Relaxed point defects in InScO6Sr4Se2Cu2 (P21/m)

Each is one defect in a periodic cell, named by the atoms that it adds and removes. Nearby atoms may have rearranged, and its site needn't be the most stable one. Unless it was free, the lattice is the bulk crystal's, which may come from another functional.

Sc in place of one Cu atom (Cu15In8O48Sc9Se16Sr32, charge +1, atomic moments summing to 0.7 μB), relaxed in r2SCAN:
128
Lattice="-11.6433 0 -0.0062 -5.8217 11.5784 -0.0031 0.0192 0 -15.7308" pbc="T T T"
Cu -7.123 3.019 -15.692
Cu -7.391 8.556 -15.688
Cu -4.322 8.565 -15.731
Cu -10.174 8.661 -15.734
Se -5.798 1.443 -14.279
Se -11.725 1.528 -14.35
Se -8.699 4.353 -14.276
Se -2.911 4.378 -14.267
Se -11.605 7.197 -14.273
Se -5.821 7.222 -14.276
Se -14.44 10.049 -14.343
Se -8.72 10.132 -14.279
Sr -8.695 1.457 -12.777
Sr -2.908 1.454 -12.801
Sr -11.641 4.36 -12.793
Sr -5.807 4.353 -12.789
Sr -14.525 7.212 -12.792
Sr -8.714 7.223 -12.789
Sr -11.613 10.118 -12.804
Sr -5.831 10.116 -12.772
O -10.152 2.914 -11.394
O -4.334 2.915 -11.365
O -15.97 8.702 -11.394
O -10.145 8.7 -11.366
O -1.467 2.911 -11.276
O -13.109 8.699 -11.277
O -15.975 11.552 -11.302
O -10.154 11.553 -11.268
O -7.289 2.911 -11.249
O -10.158 5.765 -11.238
O -4.331 5.763 -11.229
O -7.288 8.699 -11.245
O -13.109 11.554 -11.194
O -7.282 11.555 -11.186
O -13.107 5.766 -11.129
O -7.286 5.766 -11.132
In -11.627 1.448 -10.958
In -5.806 1.443 -10.952
Sc -8.732 4.33 -10.895
Sc -2.906 4.322 -10.887
In -11.628 7.242 -10.927
In -5.802 7.237 -10.927
Sc -14.549 10.119 -10.919
Sc -8.729 10.125 -10.909
Sr -8.823 1.523 -9.203
Sr -3.009 1.507 -9.205
Sr -11.554 4.234 -9.227
Sr -5.729 4.223 -9.229
Sr -14.642 7.323 -9.216
Sr -8.826 7.332 -9.217
Sr -5.728 10.039 -9.215
Sr -11.551 10.05 -9.222
O -14.715 9.967 -8.951
O -5.601 1.642 -8.872
O -11.411 1.655 -8.882
O -8.911 4.135 -8.933
O -3.068 4.126 -8.925
O -11.413 7.486 -8.858
O -5.574 7.485 -8.859
O -8.894 9.978 -8.94
O -6.047 4.549 -6.906
O -11.845 4.552 -6.902
O -11.871 10.376 -6.9
O -6.027 10.373 -6.889
O -8.565 1.26 -6.816
O -2.721 1.253 -6.824
O -14.375 7.052 -6.84
O -8.535 7.066 -6.84
Sr -11.717 1.357 -6.553
Sr -8.63 4.431 -6.559
Sr -2.795 4.416 -6.551
Sr -14.443 10.214 -6.567
Sr -8.623 10.212 -6.555
Sr -5.895 1.355 -6.54
Sr -11.717 7.136 -6.54
Sr -5.888 7.125 -6.544
Sc -8.718 1.437 -4.852
Sc -2.897 1.432 -4.861
Sc -14.541 7.223 -4.877
Sc -8.714 7.232 -4.877
In -11.636 4.347 -4.827
In -5.82 4.342 -4.833
In -11.642 10.141 -4.83
In -5.819 10.137 -4.819
O -10.161 2.871 -4.577
O -4.337 2.873 -4.613
O -15.981 8.665 -4.601
O -10.163 8.664 -4.624
O -10.158 0.019 -4.457
O -4.337 0.018 -4.502
O -7.292 2.872 -4.499
O -1.469 2.871 -4.522
O -10.154 5.809 -4.525
O -4.34 5.807 -4.519
O -13.113 8.662 -4.533
O -7.29 8.663 -4.501
O -7.297 0.025 -4.361
O -1.475 0.019 -4.358
O -13.117 5.811 -4.401
O -7.295 5.812 -4.402
Sr -11.654 1.471 -2.99
Sr -5.797 1.463 -2.961
Sr -2.914 4.343 -2.968
Sr -8.723 4.356 -2.968
Sr -11.633 7.238 -2.974
Sr -5.822 7.227 -2.968
Sr -14.539 10.105 -2.996
Sr -8.749 10.116 -2.964
Se -2.93 1.462 -1.474
Se -11.644 4.349 -1.494
Se -5.782 4.369 -1.483
Se -14.544 7.238 -1.493
Se -8.767 7.216 -1.489
Se -11.62 10.121 -1.481
Se -8.651 1.549 -1.407
Se -5.901 10.029 -1.403
Cu -1.569 3.021 -0.063
Cu -12.976 8.572 -0.056
Sc -10.182 0 -0.019
Cu -4.365 0 -0.003
Cu -1.56 0.002 -0.011
Cu -4.363 2.919 -0.001
Cu -10.208 3.014 -0.005
Cu -13.101 5.789 -0.013
Cu -10.186 5.782 -0.008
Cu -7.282 5.787 -0.012
Cu -4.35 5.805 -0.004
Cu -12.999 11.575 -0.017

In in place of one O atom (Cu16In9O47Sc8Se16Sr32, charge +1), loosely relaxed in r2SCAN:
128
Lattice="-11.6433 0 -0.0062 -5.8217 11.5784 -0.0031 0.0192 0 -15.7308" pbc="T T T"
Cu -4.302 2.826 -15.731
Cu -7.347 2.899 -15.732
Se -11.648 1.481 -14.331
Se -5.849 1.496 -14.256
Se -2.934 4.33 -14.27
Se -11.651 7.245 -14.312
Se -5.849 7.254 -14.304
Se -14.593 10.191 -14.282
Se -8.707 10.177 -14.31
Se -8.724 4.359 -14.245
Sr -11.644 4.279 -12.855
Sr -14.607 7.267 -12.921
Sr -11.633 10.197 -12.91
Sr -2.799 1.472 -12.761
Sr -5.889 4.345 -12.82
Sr -8.721 7.247 -12.845
Sr -8.852 1.488 -12.732
Sr -5.842 10.279 -12.745
O -4.418 5.763 -11.39
O -16.009 8.734 -11.36
O -10.147 8.739 -11.406
O -13.136 8.764 -11.438
O -4.319 0.013 -11.349
O -10.212 2.956 -11.289
O -10.224 5.801 -11.33
O -13.196 5.865 -11.336
O -13.133 11.574 -11.304
O -4.368 2.934 -11.231
O -13.109 2.986 -11.223
In -11.669 7.336 -11.195
O -7.294 8.745 -11.221
O -10.191 0.024 -11.089
O -7.363 5.796 -11.087
O -1.475 0.047 -11.039
In -5.824 1.451 -11.042
O -7.331 2.951 -11.031
Sc -2.948 4.373 -11.006
In -5.838 7.251 -11.018
Sc -14.566 10.12 -10.992
Sc -8.749 10.154 -10.924
Sc -8.834 4.356 -10.816
In -11.63 1.566 -10.378
Sr -11.932 4.86 -9.456
Sr -5.653 4.48 -9.303
Sr -8.915 7.304 -9.257
Sr -5.756 9.914 -9.275
Sr -8.342 1.102 -9.206
Sr -3.174 1.339 -9.243
Sr -14.602 7.3 -9.249
Sr -11.624 10.029 -9.222
O -3.008 4.543 -9.012
O -11.616 7.353 -9.01
O -14.495 9.984 -8.989
O -9.003 10.017 -8.96
O -5.732 1.251 -8.909
O -5.54 7.351 -8.919
O -9.173 4.577 -8.828
In -10.361 3.029 -7.743
O -11.894 4.581 -7.038
O -5.812 4.645 -6.921
O -6.072 10.068 -6.863
O -8.259 0.886 -6.85
O -2.894 1.137 -6.822
O -14.386 7.165 -6.796
O -8.542 7.302 -6.789
O -11.692 10.03 -6.799
Sr -2.843 4.474 -6.584
Sr -5.813 1.184 -6.499
Sr -8.269 4.766 -6.492
Sr -11.692 7.232 -6.541
Sr -5.769 7.289 -6.54
Sr -14.399 10.036 -6.524
Sr -8.797 10.019 -6.55
Sr -12.021 0.939 -6.425
Sc -8.715 1.393 -4.982
In -11.572 4.255 -4.926
Sc -2.955 1.384 -4.825
In -5.745 4.321 -4.817
Sc -14.498 7.184 -4.801
Sc -8.693 7.254 -4.77
O -1.445 2.791 -4.664
O -7.279 2.865 -4.674
In -5.826 10.029 -4.711
In -11.654 10.077 -4.675
O -10.088 5.742 -4.645
O -4.321 8.594 -4.553
O -16.026 11.559 -4.627
O -4.332 2.827 -4.544
O -13.043 5.742 -4.47
O -10.144 2.81 -4.378
O -4.257 5.749 -4.445
O -7.228 5.807 -4.434
O -13.109 8.609 -4.384
O -10.155 8.615 -4.448
O -7.322 11.535 -4.42
O -10.199 11.56 -4.436
O -7.285 8.62 -4.315
O -13.141 11.566 -4.332
Sr -8.713 4.271 -2.975
Sr -2.846 4.285 -2.959
Sr -11.611 1.425 -2.94
Sr -5.854 1.432 -2.923
Sr -11.62 7.145 -2.912
Sr -5.779 7.163 -2.882
Sr -14.562 10.111 -2.909
Sr -8.737 10.104 -2.865
Se -8.733 1.412 -1.458
Se -2.907 1.425 -1.497
Se -5.811 4.263 -1.464
Se -8.719 7.161 -1.458
Se -5.813 10.097 -1.478
Se -11.622 4.293 -1.446
Se -14.555 7.18 -1.42
Se -11.63 10.091 -1.402
Cu -10.26 0.003 -0.005
Cu -7.281 0.003 -0.008
Cu -1.431 0.004 -0.005
Cu -4.406 0.076 -0.001
Cu -10.103 2.888 -0.006
Cu -1.541 2.902 -0.006
Cu -13.068 5.7 -0.011
Cu -7.235 5.709 -0.009
Cu -4.431 5.732 -0.005
Cu -10.201 5.775 -0.004
Cu -10.12 8.618 -0.005
Cu -15.992 8.709 -0.008
Cu -13.189 8.712 -0.014
Cu -7.323 8.697 -0.007

In in place of one O atom (Cu16In9O47Sc8Se16Sr32, charge +3), relaxed in r2SCAN:
128
Lattice="-11.6433 0 -0.0062 -5.8217 11.5784 -0.0031 0.0192 0 -15.7308" pbc="T T T"
Se -5.83 1.443 -14.303
Se -11.61 1.458 -14.35
Se -2.878 4.34 -14.294
Se -11.646 7.21 -14.297
Se -14.559 10.104 -14.341
Se -8.713 10.128 -14.302
Se -8.663 4.384 -14.217
Se -5.853 7.182 -14.24
Sr -8.733 1.446 -12.884
Sr -2.857 1.418 -12.883
Sr -11.583 4.324 -12.864
Sr -5.695 4.261 -12.936
Sr -8.83 7.307 -12.929
Sr -11.679 10.132 -12.885
Sr -5.819 10.093 -12.853
Sr -14.61 7.237 -12.843
O -4.242 2.849 -11.365
O -10.098 2.898 -11.373
O -15.991 11.548 -11.396
O -10.165 11.534 -11.395
O -13.048 2.904 -11.317
O -13.117 5.744 -11.335
O -13.179 8.712 -11.304
O -10.256 8.74 -11.343
O -4.39 8.697 -11.297
O -7.341 0.046 -11.229
O -4.472 5.673 -11.208
O -9.995 5.859 -11.166
O -7.417 8.495 -11.219
O -7.277 11.494 -11.238
In -5.807 1.439 -11.083
O -7.122 3.174 -11.144
In -11.71 7.233 -11.068
In -11.614 1.424 -11.013
Sc -2.84 4.302 -10.974
Sc -14.589 10.137 -10.974
Sc -8.756 10.139 -10.998
In -5.809 7.232 -10.81
Sc -8.807 4.252 -10.708
Sr -5.326 3.8 -9.266
Sr -11.694 10.324 -9.27
Sr -2.821 1.316 -9.23
Sr -8.916 1.363 -9.172
Sr -11.714 4.303 -9.175
Sr -14.502 7.402 -9.155
Sr -9.351 7.682 -9.242
Sr -5.703 10.159 -9.173
O -2.86 4.168 -8.966
O -14.678 10.146 -8.979
O -8.936 10.148 -8.986
O -11.538 1.328 -8.914
O -5.567 1.378 -8.932
O -11.744 7.254 -8.919
O -9.209 3.898 -8.832
O -5.45 7.533 -8.715
In -7.101 5.985 -8.461
O -6.126 4.673 -7.091
O -8.325 7.039 -7.028
O -11.948 10.31 -6.916
O -2.62 1.247 -6.835
O -8.703 1.32 -6.769
O -11.816 4.48 -6.827
O -5.842 10.223 -6.778
O -14.417 7.271 -6.725
Sr -11.66 1.337 -6.514
Sr -5.938 1.278 -6.514
Sr -8.925 4.122 -6.474
Sr -2.731 4.409 -6.493
Sr -11.826 7.168 -6.483
Sr -14.496 10.194 -6.522
Sr -8.544 10.252 -6.523
Sr -5.54 7.55 -6.321
In -5.857 4.411 -4.962
Sc -8.64 7.197 -4.998
Sc -2.9 1.463 -4.888
Sc -8.727 1.418 -4.776
O -4.374 2.92 -4.845
O -10.083 8.66 -4.825
In -11.617 10.119 -4.849
In -11.65 4.344 -4.724
Sc -14.501 7.268 -4.718
O -7.29 2.902 -4.607
O -10.124 5.827 -4.623
O -4.345 5.833 -4.578
In -5.799 10.187 -4.642
O -4.344 0.035 -4.547
O -10.167 2.881 -4.535
O -1.513 2.901 -4.453
O -7.257 8.651 -4.538
O -7.277 0.023 -4.411
O -1.489 0.043 -4.382
O -10.155 0.051 -4.372
O -13.104 5.824 -4.395
O -7.28 5.831 -4.384
O -15.937 8.707 -4.441
O -13.04 8.653 -4.403
Sr -5.815 1.479 -2.977
Sr -8.74 10.122 -2.973
Sr -11.659 1.485 -2.887
Sr -8.7 4.372 -2.949
Sr -2.953 4.35 -2.942
Sr -11.561 7.241 -2.938
Sr -5.836 7.222 -2.882
Sr -14.506 10.148 -2.873
Se -8.712 1.49 -1.457
Se -2.941 1.463 -1.476
Se -5.809 4.337 -1.46
Se -11.629 4.361 -1.463
Se -14.553 7.233 -1.459
Se -11.608 10.137 -1.468
Se -8.737 7.248 -1.448
Se -5.829 10.121 -1.446
Cu -10.165 0.008 -0.018
Cu -4.353 0.003 -0.014
Cu -1.47 0.007 -0.044
Cu -4.359 2.893 -0.014
Cu -1.474 2.891 -0.015
Cu -10.131 2.976 -0.017
Cu -7.312 2.95 -0.02
Cu -10.132 5.736 -0.016
Cu -13.108 5.787 -0.02
Cu -7.284 5.784 -0.018
Cu -4.362 5.8 -0.011
Cu -4.422 8.603 -0.011
Cu -13.068 8.691 -0.025
Cu -10.214 8.676 -0.013
Cu -7.271 8.686 -0.008
Cu -13.108 11.577 -0.025

In in place of one O atom (Cu16In9O47Sc8Se16Sr32, charge -1), loosely relaxed in r2SCAN:
128
Lattice="-11.6433 0 -0.0062 -5.8217 11.5784 -0.0031 0.0192 0 -15.7308" pbc="T T T"
Cu -7.209 2.828 -15.727
Se -11.562 1.37 -14.425
Se -8.716 10.123 -14.363
Se -5.796 1.357 -14.274
Se -8.668 4.318 -14.339
Se -2.905 4.313 -14.35
Se -11.586 7.185 -14.32
Se -5.653 7.217 -14.347
Se -14.408 10.06 -14.216
Sr -11.714 4.136 -13.063
Sr -8.522 7.311 -13.081
Sr -8.683 1.405 -12.862
Sr -2.902 1.407 -12.893
Sr -5.761 4.35 -12.881
Sr -5.712 10.111 -12.892
Sr -14.323 7.21 -12.582
Sr -11.615 9.918 -12.624
O -7.262 2.91 -11.454
O -12.936 5.565 -11.464
O -7.207 8.728 -11.496
O -7.249 11.52 -11.468
O -1.495 2.801 -11.388
O -4.318 2.95 -11.408
O -7.287 5.756 -11.354
O -9.993 8.543 -11.423
O -15.925 11.576 -11.38
O -10.177 2.959 -11.303
In -10.786 6.421 -11.253
O -15.94 8.688 -11.311
O -10.15 11.511 -11.298
O -7.288 -0.001 -11.105
In -11.625 1.4 -11.079
In -5.774 1.464 -11.054
Sc -8.661 10.095 -11.063
Sc -8.652 4.281 -10.972
O -4.283 5.794 -11
In -5.853 7.246 -10.997
Sc -2.83 4.304 -10.909
O -13.04 8.708 -10.841
Sc -14.546 10.125 -10.817
Sr -5.843 4.192 -9.255
Sr -8.858 1.444 -9.219
Sr -2.899 1.408 -9.249
Sr -11.792 4.03 -9.182
Sr -5.897 10.226 -9.214
In -12.158 7.379 -9.139
Sr -15.148 7.493 -9.052
Sr -8.656 7.556 -9.06
O -8.485 10.256 -9.086
Sr -11.485 10.453 -9.13
O -11.6 1.436 -8.952
O -8.457 4.022 -9.017
O -5.601 1.632 -8.947
O -2.732 3.961 -8.946
O -6.006 7.527 -8.892
O -14.96 10.19 -8.887
O -10.588 8.513 -8.068
O -11.32 4.293 -6.874
O -5.757 4.438 -6.859
O -6.1 10.303 -6.85
O -12.076 10.8 -6.876
O -2.863 1.203 -6.826
O -8.822 1.431 -6.786
O -3.476 6.911 -6.764
O -8.536 6.861 -6.693
Sr -8.74 4.292 -6.626
Sr -3.047 4.412 -6.577
Sr -8.733 10.15 -6.647
Sr -11.678 1.324 -6.534
Sr -5.841 1.572 -6.54
Sr -5.957 7.119 -6.492
Sr -14.501 10.323 -6.535
Sr -11.393 7.11 -6.29
Sc -2.912 1.39 -4.861
Sc -14.644 7.201 -4.897
In -11.696 10.176 -4.923
Sc -8.76 1.452 -4.793
In -11.624 4.281 -4.801
In -5.867 10.106 -4.79
In -5.821 4.349 -4.736
Sc -8.693 7.166 -4.749
O -13.133 8.629 -4.707
O -1.459 2.817 -4.555
O -4.329 2.859 -4.576
O -13.142 5.766 -4.609
O -10.198 8.658 -4.629
O -10.206 0.008 -4.52
O -4.374 0.001 -4.471
O -7.291 2.863 -4.54
O -7.316 8.622 -4.451
O -4.378 8.658 -4.472
O -7.368 0.013 -4.327
O -10.158 2.853 -4.329
O -10.196 5.804 -4.345
O -7.283 5.782 -4.285
O -4.354 5.781 -4.267
O -7.332 11.567 -4.34
Sr -5.837 1.415 -2.957
Sr -2.89 4.299 -2.968
Sr -14.58 10.102 -2.979
Sr -8.79 10.099 -2.969
Sr -11.66 1.412 -2.913
Sr -8.742 4.317 -2.875
Sr -11.693 7.234 -2.941
Sr -5.812 7.239 -2.865
Se -11.693 10.096 -1.552
Se -8.709 1.397 -1.458
Se -2.973 1.405 -1.503
Se -11.701 4.317 -1.45
Se -5.814 4.286 -1.459
Se -14.538 7.251 -1.531
Se -8.752 7.242 -1.41
Se -5.794 10.121 -1.44
Cu -1.521 2.783 -0.069
Cu -10.103 2.899 -0.091
Cu -4.283 5.761 -0.091
Cu -7.34 11.573 -0.087
Cu -4.397 2.829 -0.014
Cu -10.19 5.705 -0.031
Cu -7.185 5.795 -0.016
Cu -13.146 5.862 -0.019
Cu -13.064 8.606 -0.011
Cu -7.215 8.675 -0.024
Cu -15.867 8.753 -0.016
Cu -10.317 8.756 -0.012
Cu -15.831 11.426 -0.015
Cu -13.068 11.498 -0.017
Cu -10.278 11.488 -0.019

In in place of one O atom (Cu16In9O47Sc8Se16Sr32, charge -3, atomic moments summing to 0.9 μB), relaxed in r2SCAN:
128
Lattice="-11.6433 0 -0.0062 -5.8217 11.5784 -0.0031 0.0192 0 -15.7308" pbc="T T T"
Cu -10.182 2.977 -15.727
Cu -7.206 2.978 -15.732
Cu -7.295 5.872 -15.732
Cu -4.365 5.887 -15.725
Cu -12.981 8.693 -15.733
Cu -10.162 8.684 -15.734
Cu -7.253 8.683 -15.728
Cu -15.918 11.519 -15.735
Cu -7.329 11.481 -15.724
Se -11.621 1.435 -14.401
Se -5.806 1.425 -14.362
Se -8.697 4.402 -14.299
Se -2.899 4.391 -14.338
Se -11.589 7.22 -14.254
Se -14.521 10.061 -14.308
Se -8.725 10.062 -14.251
Se -5.841 7.244 -14.215
Sr -8.738 1.437 -12.893
Sr -2.893 1.47 -12.901
Sr -5.81 4.316 -12.846
Sr -11.617 4.369 -12.844
Sr -14.515 7.228 -12.826
Sr -11.635 10.13 -12.845
Sr -5.815 10.102 -12.789
Sr -8.683 7.232 -12.673
O -10.14 2.952 -11.557
O -1.477 2.967 -11.551
O -15.923 11.517 -11.55
O -7.339 11.546 -11.602
O -4.366 0.029 -11.455
O -4.281 5.707 -11.487
O -7.317 2.892 -11.39
O -13.111 8.712 -11.369
O -10.13 8.747 -11.364
O -4.354 2.919 -11.275
O -15.971 8.652 -11.284
O -7.246 5.688 -11.188
O -10.145 5.779 -11.166
O -13.117 11.53 -11.229
In -5.851 1.45 -11.059
O -13.075 5.793 -11.123
In -11.626 1.437 -11.041
Sc -2.862 4.313 -10.963
In -5.757 7.133 -10.965
O -7.268 8.679 -10.997
Sc -8.744 4.285 -10.91
In -11.602 7.292 -10.949
Sc -14.573 10.121 -10.947
Sc -8.744 10.237 -10.928
Sr -5.675 4.329 -9.233
Sr -11.528 4.373 -9.163
Sr -14.432 7.211 -9.196
Sr -11.706 10.149 -9.221
Sr -8.586 1.456 -9.14
Sr -3.337 1.535 -9.132
O -8.912 3.956 -8.961
O -3.004 4.245 -8.972
Sr -8.842 7.557 -9.007
Sr -5.644 9.538 -9.015
O -9.266 10.391 -9.03
O -5.908 1.566 -8.935
O -5.259 6.893 -8.932
O -11.632 7.523 -8.86
O -14.531 10.001 -8.942
In -11.975 0.97 -8.486
O -7.27 8.645 -7.627
O -6.008 4.294 -6.856
O -11.815 10.494 -6.859
O -11.791 4.577 -6.763
O -9.174 6.619 -6.808
O -14.364 7.047 -6.796
O -3.368 1.686 -6.699
Sr -8.58 10.397 -6.721
O -8.515 1.39 -6.641
Sr -2.739 4.34 -6.556
Sr -5.869 6.991 -6.618
Sr -5.869 1.503 -6.512
Sr -8.686 4.244 -6.548
Sr -11.654 7.149 -6.505
Sr -14.293 10.311 -6.518
Sr -11.488 1.557 -5.778
In -5.682 10.032 -5.346
Sc -8.739 7.227 -4.979
Sc -2.964 1.519 -4.774
In -5.787 4.343 -4.753
Sc -14.519 7.264 -4.839
In -11.574 10.2 -4.798
O -10.105 8.723 -4.666
O -1.448 0.095 -4.551
Sc -8.621 1.468 -4.633
In -11.604 4.469 -4.645
O -7.24 8.649 -4.55
O -13.056 8.711 -4.554
O -7.297 5.815 -4.527
O -4.323 5.826 -4.517
O -13.077 2.93 -4.409
O -10.061 3.012 -4.441
O -15.895 8.675 -4.357
O -7.249 0.029 -4.286
O -4.32 0.076 -4.325
O -7.22 2.891 -4.294
O -13.106 5.885 -4.275
O -10.129 0.138 -4.248
O -4.319 2.941 -4.231
O -10.153 5.923 -4.214
Sr -8.57 10.132 -3.099
Sr -5.818 7.334 -3.034
Sr -8.675 4.44 -2.887
Sr -2.893 4.412 -2.866
Sr -11.61 7.36 -2.912
Sr -14.586 10.141 -2.919
Sr -5.764 1.469 -2.803
Sr -11.64 1.38 -2.699
Se -11.599 4.414 -1.461
Se -8.702 7.315 -1.483
Se -8.699 1.512 -1.402
Se -2.877 1.487 -1.401
Se -5.808 4.457 -1.437
Se -14.526 7.285 -1.43
Se -5.812 10.119 -1.407
Se -11.591 10.151 -1.449
Cu -13.048 3.02 -0.006
Cu -4.409 2.963 -0.009
Cu -13.062 5.852 -0.015
Cu -10.113 5.885 -0.008
Cu -4.42 8.609 -0.001
Cu -13.16 11.499 -0.02
Cu -10.064 11.528 -0.016

In in place of one O atom (Cu16In9O47Sc8Se16Sr32, charge +2, atomic moments summing to 0.6 μB), loosely relaxed in r2SCAN:
128
Lattice="-11.6433 0 -0.0062 -5.8217 11.5784 -0.0031 0.0192 0 -15.7308" pbc="T T T"
Se -11.591 1.448 -14.357
Se -5.847 1.461 -14.299
Se -2.875 4.345 -14.303
Se -11.629 7.196 -14.291
Se -5.829 7.204 -14.303
Se -14.546 10.104 -14.332
Se -8.727 10.12 -14.322
Se -8.664 4.382 -14.229
Sr -2.882 1.435 -12.912
Sr -8.731 1.455 -12.871
Sr -11.558 4.339 -12.858
Sr -5.71 4.307 -12.873
Sr -8.775 7.292 -12.864
Sr -11.688 10.118 -12.895
Sr -5.844 10.068 -12.85
Sr -14.595 7.208 -12.823
O -10.207 11.545 -11.456
O -13.034 2.898 -11.421
O -10.093 2.904 -11.38
O -4.25 2.854 -11.372
O -10.247 8.743 -11.372
O -16.015 11.526 -11.384
O -13.193 8.692 -11.344
O -4.422 8.653 -11.293
O -7.317 11.539 -11.298
O -7.371 0.036 -11.201
O -13.033 5.713 -11.248
O -7.399 8.658 -11.196
In -11.629 1.414 -11.068
In -5.819 1.427 -11.054
O -7.132 3.145 -11.131
O -4.29 5.698 -11.145
O -9.964 5.874 -11.089
Sc -2.803 4.278 -10.966
In -11.688 7.243 -10.996
Sc -14.616 10.102 -10.992
Sc -8.786 10.183 -11.025
In -5.909 7.122 -10.919
Sc -8.791 4.249 -10.632
Sr -5.299 3.827 -9.275
Sr -9.248 7.719 -9.257
Sr -8.946 1.298 -9.194
Sr -2.831 1.299 -9.215
Sr -11.737 4.082 -9.181
Sr -14.612 7.386 -9.215
Sr -5.783 10.051 -9.242
Sr -11.733 10.237 -9.249
O -2.816 4.021 -8.964
O -14.707 10.07 -8.991
O -8.925 10.189 -9
O -11.625 1.42 -8.946
O -5.555 1.408 -8.919
O -11.676 7.578 -8.89
O -9.283 3.728 -8.813
O -5.542 7.519 -8.764
In -7.093 5.96 -8.363
O -5.79 4.806 -7.049
O -8.291 7.219 -6.981
O -11.829 4.542 -6.852
O -11.963 10.349 -6.891
O -8.733 1.246 -6.78
O -2.642 1.209 -6.824
O -5.861 10.224 -6.795
O -14.46 7.205 -6.738
Sr -11.683 1.274 -6.53
Sr -5.928 1.268 -6.523
Sr -9.007 4.103 -6.501
Sr -2.802 4.452 -6.526
Sr -11.837 7.178 -6.516
Sr -14.511 10.19 -6.529
Sr -8.546 10.216 -6.531
Sr -5.533 7.539 -6.323
Sc -8.641 7.223 -4.976
Sc -2.901 1.456 -4.884
In -5.831 4.418 -4.947
Sc -8.734 1.411 -4.793
O -4.371 2.91 -4.776
In -11.671 4.353 -4.752
O -10.101 8.667 -4.763
In -11.626 10.133 -4.83
O -7.309 2.922 -4.694
Sc -14.502 7.256 -4.717
O -10.188 2.874 -4.574
O -10.118 5.819 -4.637
In -5.803 10.179 -4.644
O -4.344 0.034 -4.522
O -1.513 2.9 -4.47
O -4.337 5.846 -4.467
O -15.929 8.713 -4.47
O -7.256 8.662 -4.473
O -10.161 0.045 -4.379
O -7.281 0.041 -4.382
O -1.484 0.042 -4.38
O -13.102 5.83 -4.367
O -7.269 5.839 -4.412
O -13.055 8.661 -4.436
Sr -5.803 1.493 -2.979
Sr -8.7 4.382 -2.976
Sr -11.662 1.489 -2.893
Sr -2.943 4.345 -2.925
Sr -5.832 7.22 -2.86
Sr -11.562 7.253 -2.947
Sr -8.742 10.133 -2.948
Sr -14.507 10.153 -2.872
Se -8.709 1.504 -1.485
Se -2.926 1.468 -1.457
Se -5.812 4.336 -1.467
Se -11.612 4.373 -1.471
Se -14.535 7.242 -1.466
Se -8.73 7.254 -1.475
Se -11.613 10.141 -1.458
Se -5.813 10.137 -1.457
Cu -10.128 0.003 -0.018
Cu -7.302 0.022 -0.034
Cu -4.373 0.035 -0.024
Cu -13.075 2.909 -0.017
Cu -4.369 2.892 -0.009
Cu -10.128 2.976 -0.014
Cu -7.298 2.95 -0.017
Cu -13.103 5.789 -0.019
Cu -10.105 5.781 -0.012
Cu -7.296 5.774 -0.014
Cu -4.345 5.792 -0.009
Cu -10.221 8.645 -0.009
Cu -4.4 8.63 -0.01
Cu -13.058 8.665 -0.021
Cu -7.271 8.691 -0.011
Cu -7.281 11.57 -0.013
